Relaxed surfaces of Ga11N11FH (Pmn21)

Miller indices refer to the conventional cell with roughly a = 3.2 Å, b = 32.4 Å, c = 5.2 Å. A slab's termination, or an adsorbate's site, needn't be the most stable one. Unless it was free, the lattice is the bulk crystal's, which may come from another functional.

A (010) slab (2 F, 22 Ga, 2 H and 22 N atoms), relaxed in r2SCAN+rVV10:
48
Lattice="3.1684 0 0 0 5.1474 0 0 0 45.4758" pbc="T T F"
F 1.584 0.784 6.909
H 1.584 2.842 7.563
Ga 1.584 0.017 8.502
N 1.584 3.231 8.512
N 0 0.624 9.433
Ga 0 2.55 9.398
N 0 3.195 11.232
Ga 0 5.139 11.258
N 1.584 0.622 12.18
Ga 1.584 2.565 12.163
N 1.584 3.196 14
Ga 1.584 5.139 14.011
N 0 0.622 14.933
Ga 0 2.565 14.925
N 0 3.196 16.76
Ga 0 5.14 16.766
N 1.584 0.623 17.688
Ga 1.584 2.566 17.683
N 1.584 3.196 19.518
Ga 1.584 5.14 19.522
N 0 0.623 20.444
Ga 0 2.566 20.441
N 0 3.197 22.275
Ga 0 5.14 22.278
N 1.584 0.623 23.201
Ga 1.584 2.566 23.198
N 1.584 3.197 25.032
Ga 1.584 5.14 25.035
N 0 0.623 25.958
Ga 0 2.566 25.954
N 0 3.196 27.788
Ga 0 5.14 27.793
N 1.584 0.622 28.716
Ga 1.584 2.566 28.71
N 1.584 3.196 30.543
Ga 1.584 5.139 30.551
N 0 0.622 31.476
Ga 0 2.566 31.465
N 0 3.195 33.296
Ga 0 5.139 33.312
N 1.584 0.621 34.244
Ga 1.584 2.566 34.218
N 1.584 3.198 36.042
Ga 1.584 5.124 36.078
N 0 0.657 36.964
Ga 0 2.591 36.974
H 0 0.268 37.913
F 0 3.357 38.567

A (010) slab (4 F, 44 Ga, 4 H and 44 N atoms), relaxed in r2SCAN+rVV10 with the first 52 atoms held:
96
Lattice="3.1684 0 0 0 5.1474 0 0 0 77.7135" pbc="T T F"
N 0 3.199 22.284
Ga 0 5.14 22.283
N 1.584 0.626 23.192
Ga 1.584 2.567 23.193
N 1.584 3.199 25.018
Ga 1.584 5.14 25.018
N 0 0.626 25.927
Ga 0 2.567 25.928
N 0 3.199 27.753
Ga 0 5.14 27.753
N 1.584 0.626 28.662
Ga 1.584 2.567 28.662
N 1.584 3.199 30.487
Ga 1.584 5.14 30.488
N 0 0.625 31.398
Ga 0 2.566 31.396
N 0 3.199 33.221
Ga 0 5.141 33.225
N 1.584 0.623 34.139
Ga 1.584 2.565 34.128
N 1.584 3.203 35.956
Ga 1.584 5.128 35.97
N 0 0.655 36.811
Ga 0 2.572 36.85
H 0 0.355 37.787
F 0 3.248 38.506
F 1.584 0.675 39.208
H 1.584 2.929 39.926
N 1.584 3.229 40.902
Ga 1.584 5.146 40.864
Ga 0 2.554 41.744
N 0 0.629 41.757
N 0 3.197 43.575
Ga 0 5.139 43.585
N 1.584 0.625 44.492
Ga 1.584 2.567 44.489
N 1.584 3.199 46.316
Ga 1.584 5.14 46.318
N 0 0.626 47.226
Ga 0 2.567 47.226
N 0 3.199 49.051
Ga 0 5.14 49.051
N 1.584 0.626 49.96
Ga 1.584 2.567 49.961
N 1.584 3.199 51.787
Ga 1.584 5.14 51.786
N 0 0.626 52.695
Ga 0 2.567 52.696
N 0 3.199 54.521
Ga 0 5.14 54.521
N 1.584 0.626 55.43
Ga 1.584 2.567 55.431
F 1.584 0.791 6.917
H 1.584 2.848 7.57
Ga 1.584 0.022 8.509
N 1.584 3.236 8.52
N 0 0.629 9.441
Ga 0 2.555 9.405
N 0 3.199 11.239
Ga 0 5.144 11.265
N 1.584 0.626 12.187
Ga 1.584 2.569 12.17
N 1.584 3.2 14.007
Ga 1.584 5.143 14.018
N 0 0.626 14.939
Ga 0 2.569 14.931
N 0 3.2 16.766
Ga 0 5.143 16.772
N 1.584 0.626 17.693
Ga 1.584 2.569 17.689
N 1.584 3.2 19.525
Ga 1.584 5.143 19.527
N 0 0.625 20.448
Ga 0 2.569 20.446
N 1.584 3.199 57.265
Ga 1.584 5.142 57.267
N 0 0.626 58.189
Ga 0 2.569 58.187
N 0 3.2 60.021
Ga 0 5.143 60.024
N 1.584 0.626 60.947
Ga 1.584 2.569 60.942
N 1.584 3.2 62.775
Ga 1.584 5.143 62.782
N 0 0.626 63.707
Ga 0 2.569 63.696
N 0 3.2 65.527
Ga 0 5.143 65.543
Ga 1.584 2.57 66.449
N 1.584 0.625 66.474
N 1.584 3.202 68.273
Ga 1.584 5.128 68.308
N 0 0.662 69.194
Ga 0 2.596 69.204
H 0 0.274 70.144
F 0 3.365 70.796
